Relaxed point defects in Cu2CdSiTeSe3 (Cm)

Each is one defect in a periodic cell, named by the atoms that it adds and removes. Nearby atoms may have rearranged, and its site needn't be the most stable one. Unless it was free, the lattice is the bulk crystal's, which may come from another functional.

One interstitial Te atom (Cd6Cu12Se18Si6Te7, charge -1, atomic moments summing to 0.7 μB), loosely relaxed in r2SCAN+rVV10:
49
Lattice="-4.0267 -8.2027 5.53 4.0267 -8.2027 -5.53 8.3474 -4.1014 5.5269" pbc="T T T"
Cd 2.332 -10.87 -1.82
Te 3.884 -8.1 -1.434
Cu 3.501 -14.054 -0.594
Se 4.958 -12.21 -0.437
Cu 8.175 -10.215 -0.087
Cu 4.03 -10.105 0.113
Cu 0.123 -6.369 0.103
Cu 4.344 -6.051 0.07
Cu 0.055 -1.961 0.067
Se 6.113 -14.818 1.138
Se 10.259 -10.34 1.121
Se 1.94 -14.198 1.184
Se 10.315 -13.968 1.183
Se 6.395 -6.381 1.205
Se 2.279 -6.023 1.205
Se 1.932 -10.43 1.312
Se 6.199 -9.872 1.286
Se 2.055 -2.396 1.303
Cd 6.264 -12.416 2.288
Si 10.211 -12.143 2.502
Te -0.688 -4.911 2.524
Cd 2.213 -16.499 2.565
Si 6.187 -16.526 2.582
Si 1.996 -12.374 2.587
Cd -1.938 -12.353 2.724
Si 6.253 -8.118 2.716
Cd 2.227 -8.148 2.763
Si 1.825 -4.221 2.795
Te 8.201 -16.578 3.997
Se 4.383 -16.478 4.034
Te 4.042 -12.36 4.025
Se 8.423 -12.274 3.969
Se 0.286 -12.373 4.134
Te 4.098 -4.155 4.079
Te -0.165 -8.318 4.195
Se 4.458 -8.121 4.174
Te 8.176 -8.255 4.306
Cu 8.399 -14.345 5.255
Cu 4.108 -10.164 5.324
Cu 8.294 -18.652 5.419
Cu 4.376 -14.51 5.37
Cu 0.07 -10.449 5.562
Cu 4.194 -6.18 5.625
Se 6.136 -10.955 6.389
Se 6.389 -14.381 6.67
Se 2.168 -10.153 6.698
Si 6.262 -12.522 8.029
Cd 2.369 -12.35 8.144
Se 4.544 -12.425 9.592

One interstitial Te atom (Cd6Cu12Se18Si6Te7, charge -3, atomic moments summing to 0.6 μB), loosely relaxed in r2SCAN+rVV10:
49
Lattice="-4.0267 -8.2027 5.53 4.0267 -8.2027 -5.53 8.3474 -4.1014 5.5269" pbc="T T T"
Cd 2.376 -10.83 -1.732
Te 3.908 -8.048 -1.392
Cu 3.372 -13.981 -0.754
Se 4.977 -12.294 -0.255
Cu 8.195 -10.228 -0.056
Cu 4.097 -10.111 0.143
Cu 0.142 -6.363 0.084
Cu 4.308 -5.985 0.132
Cu 0.078 -1.906 0.08
Se 6.108 -14.938 1.148
Se 1.93 -14.191 1.151
Se 10.323 -13.954 1.153
Se 10.278 -10.357 1.158
Se 6.407 -6.342 1.196
Se 2.234 -6.005 1.247
Se 1.939 -10.418 1.314
Se 6.227 -9.824 1.316
Se 2.064 -2.348 1.304
Cd 6.278 -12.463 2.206
Te -0.801 -4.77 2.412
Cd 2.192 -16.463 2.523
Si 10.232 -12.185 2.521
Si 6.172 -16.614 2.598
Si 2 -12.38 2.583
Cd 2.235 -8.144 2.746
Si 6.273 -8.074 2.707
Cd -1.924 -12.392 2.755
Si 1.694 -4.185 2.874
Se 8.409 -12.284 3.939
Te 8.199 -16.613 3.959
Se 4.354 -16.511 4.033
Te 4.055 -12.377 4.017
Te 4.076 -4.164 4.122
Se 0.297 -12.333 4.157
Te -0.16 -8.247 4.173
Se 4.475 -8.113 4.175
Te 8.183 -8.215 4.311
Cu 8.414 -14.371 5.209
Cu 4.141 -10.159 5.343
Cu 8.274 -18.66 5.413
Cu 4.413 -14.535 5.368
Cu 0.062 -10.382 5.548
Cu 4.179 -6.194 5.657
Se 6.177 -11.114 6.261
Se 6.43 -14.453 6.675
Se 2.176 -10.222 6.691
Si 6.289 -12.548 7.987
Cd 2.33 -12.362 8.203
Se 4.562 -12.417 9.555

One interstitial Cd atom (Cd7Cu12Se18Si6Te6, charge +2), relaxed in r2SCAN+rVV10:
49
Lattice="-4.0267 -8.2027 5.53 4.0267 -8.2027 -5.53 8.3474 -4.1014 5.5269" pbc="T T T"
Cd 6.185 -8.329 -2.866
Cd 2.18 -10.804 -1.856
Te 3.844 -8.101 -1.356
Se 4.382 -12.336 -1.276
Cu 8.237 -10.12 -0.053
Cu 4.07 -14.404 0.023
Cu 4.097 -10.257 0.019
Cu 0.107 -10.053 -0.05
Cu 4.155 -6.001 0.103
Se 10.321 -10.356 1.122
Se 6.168 -14.618 1.182
Se 10.275 -14.026 1.205
Se 6.186 -10.011 1.198
Se 6.215 -6.408 1.223
Se 2.035 -5.965 1.233
Se 2.03 -2.335 1.214
Se 2.03 -14.184 1.304
Se 2.053 -10.463 1.314
Si 10.232 -12.135 2.525
Si 6.101 -16.442 2.565
Cd 6.231 -12.311 2.562
Si 2.05 -4.145 2.624
Si 2.011 -12.327 2.704
Cd 2.221 -8.152 2.723
Si 6.155 -8.214 2.654
Cd -1.913 -5.649 3.716
Se 8.456 -12.236 4.032
Se 4.367 -16.403 4.074
Se 0.224 -12.336 4.143
Te 8.062 -16.386 4.195
Te 4 -12.307 4.215
Te -0.157 -8.35 4.167
Se 4.404 -8.218 4.153
Te 8.098 -8.227 4.231
Te 4.007 -4.102 4.189
Cu 8.404 -18.627 5.44
Cu 4.23 -14.485 5.486
Cu 8.328 -10.381 5.54
Cu 4.268 -10.148 5.541
Cu 4.214 -6.264 5.498
Cu 8.316 -6.07 5.546
Cu 0.122 -10.452 5.595
Se 6.32 -14.283 6.657
Se 2.191 -10.07 6.735
Se 6.28 -10.607 6.769
Si 6.229 -12.51 8.063
Cd 2.249 -12.346 8.137
Cd 6.362 -16.422 8.223
Se 4.469 -12.398 9.594

One interstitial Cd atom (Cd7Cu12Se18Si6Te6, charge +1, atomic moments summing to 0.6 μB), relaxed in r2SCAN+rVV10:
49
Lattice="-4.0267 -8.2027 5.53 4.0267 -8.2027 -5.53 8.3474 -4.1014 5.5269" pbc="T T T"
Cd 6.05 -8.303 -2.901
Cd 2.217 -10.906 -1.85
Se 4.567 -12.306 -1.253
Te 3.788 -8.101 -1.328
Cu 0.106 -10.143 -0.092
Cu 4.063 -14.359 -0.01
Cu 4.103 -10.266 0.024
Cu 8.232 -10.132 -0.046
Cu 0.008 -6.291 0.029
Cu -0.025 -1.975 0.041
Cu 4.176 -5.998 0.111
Se 10.319 -10.362 1.132
Se 6.118 -14.613 1.188
Se 10.277 -14.029 1.224
Se 6.183 -10.014 1.222
Se 6.227 -6.408 1.24
Se 2.054 -2.332 1.216
Se 2.024 -14.167 1.29
Se 2.051 -10.47 1.323
Se 2.067 -5.948 1.259
Si 10.199 -12.149 2.542
Si 5.971 -16.431 2.592
Cd 6.209 -12.326 2.578
Si 2 -12.335 2.706
Cd 2.234 -8.163 2.712
Si 6.158 -8.214 2.671
Si 2.163 -4.123 2.655
Cd -1.858 -5.553 3.676
Se 8.432 -12.259 4.049
Se 4.204 -16.423 4.056
Te 7.986 -16.406 4.079
Se 0.215 -12.338 4.149
Te -0.144 -8.32 4.149
Te 3.979 -12.315 4.236
Se 4.405 -8.202 4.173
Te 8.1 -8.232 4.249
Te 4.14 -4.115 4.181
Cu 8.4 -18.578 5.406
Cu 4.233 -14.515 5.475
Cu 4.253 -10.14 5.546
Cu 4.195 -6.259 5.549
Cu 0.11 -10.425 5.561
Se 6.326 -14.3 6.652
Se 6.275 -10.632 6.743
Se 2.153 -10.04 6.716
Si 6.243 -12.512 8.058
Cd 2.347 -12.305 8.108
Cd 6.36 -16.431 8.219
Se 4.513 -12.401 9.613

One interstitial Si atom (Cd6Cu12Se18Si7Te6, charge +4), loosely relaxed in r2SCAN+rVV10:
49
Lattice="-4.0267 -8.2027 5.53 4.0267 -8.2027 -5.53 8.3474 -4.1014 5.5269" pbc="T T T"
Se 4.168 -12.311 -1.726
Te 3.885 -8.295 -1.343
Cu 4.129 -14.271 -0.196
Cu 4.422 -6.142 -0.185
Cu 0.052 -1.936 -0.059
Cu 8.302 -10.047 -0.01
Cu 0.024 -14.472 0.08
Cu 0.044 -6.286 0.11
Cu 4.089 -10.174 0.32
Se 10.349 -13.938 1.125
Se 1.952 -10.659 1.118
Se 2.119 -2.202 1.12
Se 6.121 -14.567 1.168
Se 2.121 -14.173 1.162
Se 10.31 -10.424 1.238
Se 6.243 -10.025 1.252
Se 6.219 -6.379 1.32
Se 2.132 -6.022 1.377
Cd 9.989 -16.03 2.529
Cd 2.138 -16.377 2.629
Si 6.038 -16.361 2.635
Si 2.073 -12.396 2.641
Cd 6.301 -12.323 2.615
Cd 2.544 -8.671 2.649
Si 0.059 -6.163 2.608
Si 2.183 -3.942 2.574
Si 10.241 -12.216 2.668
Si 6.209 -8.227 2.7
Se 4.288 -16.354 4.108
Se 0.261 -12.337 4.09
Se 8.468 -12.279 4.142
Te -0.026 -8.321 4.058
Te 7.972 -16.453 4.234
Te 4.035 -12.298 4.217
Se 4.47 -8.08 4.228
Te 8.16 -8.236 4.28
Te 3.977 -4.023 4.256
Cu 8.262 -14.249 5.424
Cu 4.129 -10.072 5.405
Cu 4.181 -14.455 5.543
Cu 4.206 -6.152 5.631
Cu 0.245 -10.575 5.651
Se 6.248 -14.201 6.723
Se 2.214 -10.015 6.795
Se 6.304 -10.483 6.917
Cd 6.381 -16.424 8.197
Si 6.126 -12.496 8.198
Cd 2.241 -12.297 8.203
Se 4.442 -12.277 9.691

One interstitial Si atom (Cd6Cu12Se18Si7Te6, charge +2), loosely relaxed in r2SCAN+rVV10:
49
Lattice="-4.0267 -8.2027 5.53 4.0267 -8.2027 -5.53 8.3474 -4.1014 5.5269" pbc="T T T"
Cd 6.175 -8.392 -2.757
Se 4.269 -12.232 -1.437
Te 3.853 -8.201 -1.293
Cu 0.069 -14.468 -0.022
Cu 4.144 -14.256 -0.043
Cu 0.04 -10.099 -0.007
Cu 8.301 -10.136 0.006
Cu 4.167 -6.032 0.014
Cu 0.027 -1.979 0.021
Cu 4.156 -10.343 0.058
Se 10.289 -14 1.108
Se 6.172 -14.566 1.207
Se 2.062 -10.488 1.223
Se 10.357 -10.434 1.207
Se 6.227 -10.013 1.218
Se 6.2 -6.38 1.229
Se 2.065 -5.937 1.195
Se 2.058 -2.32 1.225
Se 2.123 -14.197 1.419
Si 6.082 -16.407 2.602
Cd 6.282 -12.277 2.61
Si 10.274 -12.258 2.628
Cd 2.243 -8.18 2.585
Si 6.145 -8.2 2.645
Si 2.051 -4.141 2.631
Si 2.028 -12.231 2.714
Se 4.374 -16.413 4.131
Te 8.09 -16.34 4.141
Se 0.225 -12.309 4.124
Se 8.482 -12.294 4.074
Se 4.373 -8.21 4.126
Te 4.013 -12.296 4.225
Te -0.101 -8.333 4.181
Te 8.113 -8.208 4.202
Te 3.98 -4.089 4.208
Si -1.949 -6.053 4.285
Cu 4.218 -14.475 5.509
Cu 8.357 -10.379 5.5
Cu 4.275 -10.132 5.537
Cu 4.183 -6.265 5.476
Cu 0.129 -10.45 5.606
Se 6.295 -14.165 6.696
Se 6.297 -10.503 6.725
Se 2.185 -10.03 6.736
Cd 6.385 -7.989 7.997
Si 6.244 -12.366 8.113
Cd 2.212 -12.306 8.13
Cd 6.378 -16.389 8.169
Se 4.457 -12.388 9.619

One interstitial Si atom (Cd6Cu12Se18Si7Te6, charge +1, atomic moments summing to 0.6 μB), relaxed in r2SCAN+rVV10:
49
Lattice="-4.0267 -8.2027 5.53 4.0267 -8.2027 -5.53 8.3474 -4.1014 5.5269" pbc="T T T"
Cd 6.151 -8.373 -2.789
Se 4.354 -12.234 -1.451
Te 3.847 -8.201 -1.296
Cu 4.134 -14.311 -0.121
Cu 4.187 -10.353 0.016
Cu 8.305 -10.125 0.011
Cu 0.041 -6.279 -0.014
Cu 4.169 -6.031 0.01
Cu -0.004 -10.089 0.07
Cu -0.02 -2.044 0.065
Se 6.147 -14.579 1.206
Se 10.251 -14.041 1.166
Se 2.082 -10.531 1.186
Se 10.353 -10.427 1.237
Se 6.227 -10.04 1.231
Se 6.216 -6.427 1.188
Se 2.09 -5.918 1.209
Se 2.076 -2.308 1.199
Se 2.096 -14.215 1.373
Cd 2.284 -8.213 2.527
Si 6.059 -16.409 2.628
Cd 6.278 -12.307 2.632
Si 10.253 -12.265 2.643
Si 6.169 -8.214 2.643
Si 2.102 -4.105 2.634
Si 2.027 -12.268 2.689
Se 4.331 -16.39 4.139
Se 0.226 -12.327 4.104
Se 8.475 -12.307 4.105
Se 4.384 -8.191 4.1
Te 8.037 -16.33 4.183
Te 3.997 -12.296 4.225
Te 0.011 -8.354 4.158
Te 8.145 -8.232 4.184
Si -1.973 -6.055 4.223
Te 4.035 -4.078 4.2
Cu 8.37 -18.623 5.435
Cu 4.24 -10.107 5.507
Cu 4.165 -6.258 5.476
Cu 4.289 -14.452 5.55
Cu 0.151 -10.453 5.577
Se 6.287 -10.435 6.657
Se 6.285 -14.009 6.805
Se 2.184 -10.036 6.762
Cd 6.39 -16.302 8.118
Cd 2.222 -12.363 8.094
Cd 6.398 -8.031 8.06
Si 6.218 -12.141 8.28
Se 4.336 -12.47 9.664

Se in place of one Cu atom (Cd6Cu11Se19Si6Te6, charge +3), loosely relaxed in r2SCAN+rVV10:
48
Lattice="-4.0267 -8.2027 5.53 4.0267 -8.2027 -5.53 8.3474 -4.1014 5.5269" pbc="T T T"
Se 4.312 -12.282 -1.399
Te 3.888 -8.153 -1.374
Cu 4.143 -10.312 -0.073
Cu 8.158 -10.146 -0.084
Cu 4.287 -14.216 -0.013
Cu 0.032 -6.322 0.044
Cu 4.16 -6.032 0.012
Cu 0.03 -2.052 0.02
Cu 0.049 -10.014 0.153
Se 10.305 -14.148 1.191
Se 2.118 -10.432 1.233
Se 6.155 -10.043 1.206
Se 6.209 -6.446 1.167
Se 2.091 -5.93 1.212
Se 2.099 -2.315 1.199
Se 6.267 -14.593 1.274
Se 2.336 -14.06 1.333
Se 10.02 -10.406 1.337
Cd 2.139 -16.483 2.607
Si 6.063 -16.454 2.611
Si 10.257 -12.364 2.648
Cd 6.262 -12.274 2.631
Si 6.132 -8.223 2.624
Cd -1.808 -4.119 2.577
Si 2.035 -4.12 2.632
Si 2.065 -12.2 2.701
Cd 2.141 -8.16 2.651
Cd -1.926 -12.198 2.754
Se 4.332 -16.395 4.105
Se 0.279 -12.309 4.134
Se 8.47 -12.318 4.095
Se 4.356 -8.222 4.084
Te 8.154 -16.18 4.163
Te 4.019 -12.283 4.247
Te 8.104 -8.283 4.201
Te -0.15 -8.199 4.246
Te 3.991 -4.143 4.2
Se 8.294 -18.45 5.457
Cu 4.252 -14.471 5.501
Cu 0.146 -10.377 5.515
Cu 4.283 -10.098 5.539
Cu 4.236 -6.318 5.483
Se 6.279 -14.148 6.744
Se 2.197 -10.045 6.739
Se 6.289 -10.498 6.774
Cd 2.144 -12.37 8.039
Si 6.279 -12.334 8.166
Se 4.394 -12.589 9.515

Se in place of one Cu atom (Cd6Cu11Se19Si6Te6, charge +1), relaxed in r2SCAN+rVV10:
48
Lattice="-4.0267 -8.2027 5.53 4.0267 -8.2027 -5.53 8.3474 -4.1014 5.5269" pbc="T T T"
Te 3.876 -8.124 -1.51
Se 4.373 -12.27 -1.412
Cu 7.911 -10.154 -0.29
Cu 4.381 -14.237 -0.059
Cu 4.049 -10.26 -0.141
Cu 0.03 -10.177 0.017
Cu 4.151 -6.059 -0.031
Se -0.439 -13.95 0.876
Se 2.073 -2.314 1.145
Se 10.333 -14.269 1.223
Se 2.328 -13.995 1.204
Se 2.083 -10.437 1.234
Se 6.047 -10.066 1.189
Se 6.188 -6.446 1.176
Se 2.076 -5.954 1.167
Se 6.328 -14.643 1.294
Se 9.588 -10.553 1.417
Cd 2.164 -16.394 2.448
Si 6.095 -16.505 2.645
Si 10.144 -12.448 2.612
Cd 6.28 -12.31 2.623
Cd 2.227 -8.173 2.638
Si 6.167 -8.245 2.606
Si 2.07 -4.127 2.566
Cd -1.786 -12.198 2.721
Si 2.143 -12.237 2.686
Cd -1.819 -4.253 2.65
Se 4.301 -16.364 4.067
Se 4.413 -8.218 4.103
Te 8.164 -8.217 4.138
Te 4.055 -4.167 4.089
Te 8.134 -16.413 4.237
Se 8.444 -12.377 4.165
Se 0.379 -12.275 4.19
Te -0.074 -8.205 4.19
Te 4.069 -12.292 4.262
Cu 8.35 -6.019 5.41
Cu 8.37 -10.356 5.471
Cu 0.166 -10.329 5.549
Cu 4.277 -10.118 5.541
Cu 4.293 -6.274 5.473
Cu 4.254 -14.477 5.552
Se 6.31 -14.14 6.744
Se 6.326 -10.53 6.734
Se 2.211 -10.085 6.769
Cd 2.405 -12.414 8.149
Si 6.267 -12.342 8.18
Se 4.542 -12.223 9.644

Te in place of one Cu atom (Cd6Cu11Se18Si6Te7, charge +1), loosely relaxed in r2SCAN+rVV10:
48
Lattice="-4.0267 -8.2027 5.53 4.0267 -8.2027 -5.53 8.3474 -4.1014 5.5269" pbc="T T T"
Te 3.855 -8.064 -1.591
Se 4.363 -12.231 -1.435
Cu 7.855 -10.122 -0.378
Cu 4.016 -10.208 -0.185
Cu 4.424 -14.189 -0.078
Cu 4.134 -6.044 -0.042
Cu 0.041 -10.277 0.058
Te -0.424 -14.183 1.043
Se 6.009 -10.047 1.138
Se 6.186 -6.448 1.143
Se 2.058 -5.956 1.149
Se 2.042 -2.303 1.12
Se 10.314 -14.315 1.207
Se 6.352 -14.607 1.281
Se 2.422 -13.973 1.272
Se 2.095 -10.419 1.26
Se 9.403 -10.674 1.432
Cd 2.246 -16.428 2.48
Si 2.056 -4.122 2.535
Si 10.056 -12.517 2.606
Cd 6.301 -12.276 2.608
Si 6.177 -8.243 2.573
Si 6.143 -16.457 2.658
Si 2.195 -12.197 2.739
Cd 2.213 -8.15 2.658
Cd -1.854 -4.258 2.669
Cd -1.741 -12.183 2.768
Te 4.05 -4.152 4.04
Se 4.352 -16.309 4.092
Te 8.171 -8.276 4.122
Se 4.43 -8.203 4.077
Se 8.42 -12.486 4.211
Te -0.098 -8.156 4.198
Te 8.153 -16.497 4.264
Se 0.438 -12.221 4.254
Te 4.123 -12.227 4.298
Cu 8.37 -10.438 5.446
Cu 4.29 -6.259 5.432
Cu 8.319 -6.078 5.389
Cu 4.272 -14.412 5.577
Cu 0.148 -10.258 5.575
Cu 4.301 -10.048 5.576
Se 6.347 -10.523 6.742
Se 6.327 -14.154 6.767
Se 2.214 -10.024 6.763
Cd 2.383 -12.387 8.071
Si 6.261 -12.34 8.17
Se 4.508 -12.291 9.597

Te in place of one Cu atom (Cd6Cu11Se18Si6Te7, charge +2, atomic moments summing to 0.7 μB), loosely relaxed in r2SCAN+rVV10:
48
Lattice="-4.0267 -8.2027 5.53 4.0267 -8.2027 -5.53 8.3474 -4.1014 5.5269" pbc="T T T"
Se 4.243 -12.23 -1.373
Te 3.889 -8.155 -1.312
Cu 4.259 -14.165 -0.008
Cu 4.175 -10.29 0.037
Cu 0.16 -10.198 -0.032
Cu 8.264 -10.128 -0.038
Cu 0.061 -6.29 -0.006
Cu 4.128 -5.983 0.028
Te 0.238 -15.421 0.133
Se 6.215 -6.469 1.106
Se 6.251 -14.521 1.241
Se 10.282 -14.2 1.233
Se 6.241 -10.046 1.247
Se 2.044 -2.265 1.247
Se 10.23 -10.534 1.279
Se 2.125 -10.371 1.316
Se 2.068 -5.904 1.256
Se 2.364 -13.985 1.471
Si 6.148 -8.197 2.63
Cd 2.2 -16.43 2.722
Si 6.167 -16.344 2.652
Si 10.252 -12.422 2.701
Cd 6.255 -12.286 2.681
Cd -1.926 -12.192 2.662
Cd 2.067 -8.112 2.736
Si 1.963 -4.084 2.669
Si 2.086 -12.143 2.779
Se 4.402 -16.379 4.129
Se 8.477 -12.339 4.135
Se 4.361 -8.159 4.077
Se 0.241 -12.249 4.157
Te 8.138 -8.244 4.201
Te 3.98 -4.084 4.164
Te 8.097 -16.488 4.256
Te 4.03 -12.201 4.342
Te -0.322 -8.136 4.271
Cu 4.307 -14.446 5.499
Cu 0.076 -10.316 5.536
Cu 4.252 -6.239 5.478
Cu 8.33 -5.97 5.542
Cu 4.324 -10.007 5.567
Se 6.404 -14.148 6.62
Se 2.181 -9.861 6.647
Se 6.344 -10.431 6.74
Cd 1.824 -12.237 7.685
Si 6.261 -12.328 8.008
Cd 6.357 -8.232 8.249
Se 4.202 -12.771 8.991

Te in place of one Cd atom (Cd5Cu12Se18Si6Te7, charge +2), loosely relaxed in r2SCAN+rVV10:
48
Lattice="-4.0267 -8.2027 5.53 4.0267 -8.2027 -5.53 8.3474 -4.1014 5.5269" pbc="T T T"
Te 4.014 -8.196 -1.464
Se 4.274 -12.329 -1.39
Cu 8.226 -10.053 -0.078
Cu 4.216 -6.061 -0.051
Cu -0.02 -14.433 0.03
Cu 4.15 -14.246 0.032
Cu 4.215 -10.323 -0.036
Cu 0.038 -10.113 0.002
Cu 0.039 -6.232 -0.013
Cu 0.1 -1.848 0.085
Se 6.194 -14.591 1.239
Se 2.047 -13.868 1.168
Se 10.274 -10.463 1.206
Se 2.114 -10.375 1.189
Se 6.214 -6.375 1.239
Se 2.123 -6.073 1.196
Se 2.101 -2.652 1.171
Se 10.355 -14.16 1.261
Se 6.217 -10.005 1.261
Te 1.885 -16.491 2.014
Cd 6.301 -12.306 2.628
Si 10.227 -12.299 2.589
Si 6.098 -16.408 2.651
Si 2.044 -12.143 2.682
Cd 2.181 -8.226 2.735
Si 6.138 -8.179 2.678
Si 2.049 -4.339 2.728
Se 4.298 -16.354 4.095
Se 0.246 -12.276 4.105
Se 8.533 -12.28 4.124
Te 8.049 -16.376 4.235
Te 4.01 -12.25 4.222
Se 4.387 -8.188 4.171
Te 8.126 -8.158 4.235
Te -0.164 -8.227 4.26
Te 4.013 -4.13 4.256
Cu 4.24 -14.456 5.496
Cu 0.154 -10.382 5.566
Cu 4.292 -10.12 5.575
Cu 4.27 -6.269 5.595
Se 6.308 -14.117 6.742
Se 6.332 -10.482 6.783
Se 2.196 -10.03 6.775
Cd 6.379 -16.382 8.157
Cd 2.249 -12.311 8.164
Si 6.235 -12.307 8.189
Cd 6.346 -8.247 8.227
Se 4.444 -12.27 9.647

Te in place of one Cd atom (Cd5Cu12Se18Si6Te7, charge +1, atomic moments summing to 0.8 μB), loosely relaxed in r2SCAN+rVV10:
48
Lattice="-4.0267 -8.2027 5.53 4.0267 -8.2027 -5.53 8.3474 -4.1014 5.5269" pbc="T T T"
Te 3.996 -8.205 -1.459
Se 4.296 -12.324 -1.403
Cu 8.257 -10.065 -0.057
Cu 4.153 -14.224 0.047
Cu 4.212 -10.329 -0.03
Cu 0.047 -10.116 0.002
Cu 0.047 -6.221 -0.011
Cu 4.213 -6.061 -0.046
Cu 0.059 -1.839 0.076
Se 2.091 -2.676 1.135
Se 2.048 -13.851 1.156
Se 10.29 -10.467 1.212
Se 2.122 -10.379 1.201
Se 6.22 -6.392 1.225
Se 2.132 -6.078 1.209
Se 6.192 -14.579 1.262
Se 10.341 -14.149 1.268
Se 6.222 -10.016 1.25
Te 1.748 -16.499 1.943
Cd 6.287 -12.301 2.642
Si 10.223 -12.292 2.61
Si 6.097 -16.391 2.698
Si 2.067 -12.158 2.685
Cd 2.173 -8.233 2.746
Si 6.133 -8.196 2.669
Si 2.073 -4.32 2.72
Se 4.311 -16.362 4.105
Se 0.258 -12.279 4.098
Se 8.518 -12.274 4.136
Te 8.091 -16.376 4.218
Se 4.385 -8.184 4.173
Te 8.113 -8.154 4.22
Te 4.014 -12.267 4.251
Te -0.16 -8.209 4.278
Te 4.025 -4.124 4.257
Cu 8.328 -18.556 5.517
Cu 4.283 -14.478 5.524
Cu 0.151 -10.387 5.567
Cu 4.27 -10.114 5.583
Cu 4.254 -6.265 5.595
Se 6.33 -14.112 6.758
Se 6.334 -10.481 6.772
Se 2.183 -10.004 6.791
Cd 2.237 -12.31 8.131
Cd 6.375 -16.386 8.163
Si 6.253 -12.3 8.188
Cd 6.382 -8.242 8.215
Se 4.434 -12.279 9.603

Te in place of one Si atom (Cd6Cu12Se18Si5Te7, charge +2), relaxed in r2SCAN+rVV10:
48
Lattice="-4.0267 -8.2027 5.53 4.0267 -8.2027 -5.53 8.3474 -4.1014 5.5269" pbc="T T T"
Se 4.244 -12.261 -1.463
Te 3.848 -8.21 -1.305
Cu 4.213 -14.168 -0.055
Cu 0.066 -14.485 0.047
Cu 4.122 -10.372 -0.019
Cu 4.095 -6.033 -0.022
Cu 0.064 -1.923 0.01
Cu 8.222 -10.159 0.123
Cu 0.049 -10.047 0.086
Se 6.323 -14.419 0.947
Se 2.146 -14.176 1.23
Se 10.359 -14.144 1.224
Se 2.084 -10.517 1.235
Se 10.319 -10.521 1.233
Se 2.049 -5.924 1.213
Se 2.121 -2.262 1.216
Se 6.128 -10.056 1.26
Se 6.08 -6.398 1.262
Si 1.994 -12.353 2.634
Cd 6.323 -12.324 2.612
Cd 2.139 -8.193 2.618
Si 2.006 -4.102 2.615
Te 6.009 -16.468 2.665
Cd 2.128 -16.433 2.697
Si 10.255 -12.33 2.653
Si 6.148 -8.228 2.659
Se 0.192 -12.361 4.05
Se 8.473 -12.295 4.118
Se 4.352 -8.211 4.093
Te 4.003 -12.385 4.155
Te -0.132 -8.19 4.223
Te 8.109 -8.188 4.207
Te 4.002 -4.028 4.174
Te 8.192 -16.362 4.417
Se 4.129 -16.335 4.5
Cu 0.131 -10.428 5.437
Cu 4.381 -10.213 5.388
Cu 4.38 -6.204 5.379
Cu 8.353 -10.354 5.505
Cu 4.165 -14.353 5.746
Se 2.275 -10.272 6.423
Se 6.296 -14.094 6.8
Se 6.315 -10.466 6.773
Cd 6.331 -16.431 8.124
Cd 2.309 -12.33 8.133
Si 6.238 -12.275 8.21
Cd 6.344 -8.198 8.154
Se 4.452 -12.287 9.664

Te in place of one Si atom (Cd6Cu12Se18Si5Te7, charge +1, atomic moments summing to 0.8 μB), relaxed in r2SCAN+rVV10:
48
Lattice="-4.0267 -8.2027 5.53 4.0267 -8.2027 -5.53 8.3474 -4.1014 5.5269" pbc="T T T"
Se 4.243 -12.246 -1.48
Te 3.859 -8.209 -1.306
Cu 4.181 -14.171 -0.091
Cu 4.114 -10.368 -0.014
Cu 0.017 -6.247 -0.013
Cu 4.092 -6.034 -0.019
Cu 0.064 -1.928 0.011
Cu 0.063 -14.499 0.059
Cu 0.038 -10.072 0.07
Cu 8.201 -10.18 0.154
Se 6.313 -14.353 0.905
Se 2.142 -14.177 1.232
Se 10.355 -14.141 1.221
Se 2.076 -10.499 1.249
Se 10.312 -10.528 1.236
Se 2.054 -5.914 1.227
Se 2.121 -2.249 1.211
Se 6.109 -10.057 1.287
Se 6.076 -6.396 1.278
Te 5.967 -16.451 2.625
Si 2.007 -12.346 2.632
Cd 6.333 -12.338 2.61
Cd 2.158 -8.187 2.634
Si 2.018 -4.08 2.617
Cd 2.155 -16.431 2.716
Si 10.258 -12.335 2.659
Si 6.136 -8.224 2.665
Se 0.198 -12.365 4.044
Te 4.017 -12.397 4.145
Se 8.48 -12.295 4.129
Se 4.36 -8.207 4.115
Te 4.023 -3.997 4.144
Te -0.125 -8.201 4.219
Te 8.116 -8.191 4.203
Te 8.176 -16.394 4.394
Se 4.12 -16.353 4.53
Cu 0.138 -10.432 5.434
Cu 4.385 -10.222 5.385
Cu 4.386 -6.17 5.36
Cu 4.161 -14.349 5.755
Se 2.281 -10.327 6.43
Se 6.294 -14.095 6.798
Se 6.319 -10.472 6.773
Cd 6.337 -16.431 8.118
Cd 2.316 -12.336 8.143
Si 6.245 -12.279 8.21
Cd 6.331 -8.199 8.156
Se 4.462 -12.293 9.664

Cu in place of one Se atom (Cd6Cu13Se17Si6Te6, charge +1), relaxed in r2SCAN+rVV10:
48
Lattice="-4.0267 -8.2027 5.53 4.0267 -8.2027 -5.53 8.3474 -4.1014 5.5269" pbc="T T T"
Te 4.022 -8.138 -1.462
Se 4.258 -12.274 -1.348
Cu 4.163 -5.984 -0.095
Cu 4.216 -14.303 -0.025
Cu 4.145 -10.249 -0.024
Cu 0.043 -10.122 0.023
Cu 8.248 -10.083 -0.04
Cu 0.058 -6.274 0.011
Cu 0.037 -2.027 0.075
Cu 1.91 -13.865 0.84
Se 10.309 -14.109 1.225
Se 2.092 -10.419 1.207
Se 6.199 -10.003 1.228
Se 6.196 -6.377 1.195
Se 2.11 -5.879 1.214
Se 6.212 -14.58 1.281
Se 10.273 -10.424 1.263
Se 2.063 -2.228 1.308
Cd 2.219 -16.035 2.28
Si 2.053 -12.33 2.552
Si 10.294 -12.29 2.647
Si 6.145 -8.179 2.639
Cd 2.161 -8.132 2.639
Si 6.123 -16.429 2.678
Cd 6.319 -12.255 2.67
Cd -1.941 -12.247 2.697
Si 2.031 -4.089 2.693
Se 4.283 -16.373 4.045
Se 8.528 -12.304 4.129
Se 0.302 -12.214 4.077
Se 4.359 -8.195 4.11
Te 8.159 -16.404 4.246
Te 3.991 -12.288 4.171
Te -0.172 -8.234 4.243
Te 8.113 -8.225 4.209
Te 4.003 -4.092 4.235
Cu 8.09 -18.674 5.309
Cu 4.259 -14.453 5.477
Cu 4.261 -10.125 5.528
Cu 4.233 -6.268 5.519
Cu 0.096 -10.373 5.623
Se 6.302 -14.109 6.75
Se 6.308 -10.466 6.755
Se 2.2 -10.032 6.766
Cd 2.238 -12.33 8.142
Cd 6.419 -8.182 8.148
Si 6.22 -12.288 8.16
Se 4.452 -12.417 9.65
